Relaxed surfaces of TiPdPb (F-43m)

Miller indices refer to the conventional cell with roughly a = 6.3 Å. A slab's termination, or an adsorbate's site, needn't be the most stable one. Unless it was free, the lattice is the bulk crystal's, which may come from another functional.

A (211) slab (10 Pb, 10 Pd and 10 Ti atoms), relaxed in r2SCAN with the first 9 atoms held:
30
Lattice="4.4324 0 0 0 10.8571 0 0 0 27.4953" pbc="T T F"
Pd 0 0.905 12.468
Ti 0 3.619 12.468
Pb 0 9.048 12.468
Ti 2.216 0 13.748
Pb 2.216 5.429 13.748
Pd 2.216 8.143 13.748
Pb 0 1.81 15.027
Pd 0 4.524 15.027
Ti 0 7.238 15.027
Pb 0 1.78 7.232
Pd 0 4.431 7.434
Pd 2.216 1.019 8.668
Ti 2.216 3.593 8.652
Pb 2.216 9.171 8.813
Ti 0 0.056 9.829
Pb 0 5.481 9.891
Pd 0 8.186 9.947
Pb 2.216 1.816 11.228
Pd 2.216 4.518 11.196
Ti 2.216 7.2 11.159
Ti 2.216 3.667 16.223
Pb 2.216 9.129 16.266
Pd 2.216 1.023 16.403
Pd 0 8.16 17.612
Pb 0 5.423 17.712
Ti 0 10.757 17.658
Ti 0 2.55 17.975
Ti 2.216 7.145 18.388
Pd 2.216 4.046 18.663
Pb 2.216 1.195 19.246
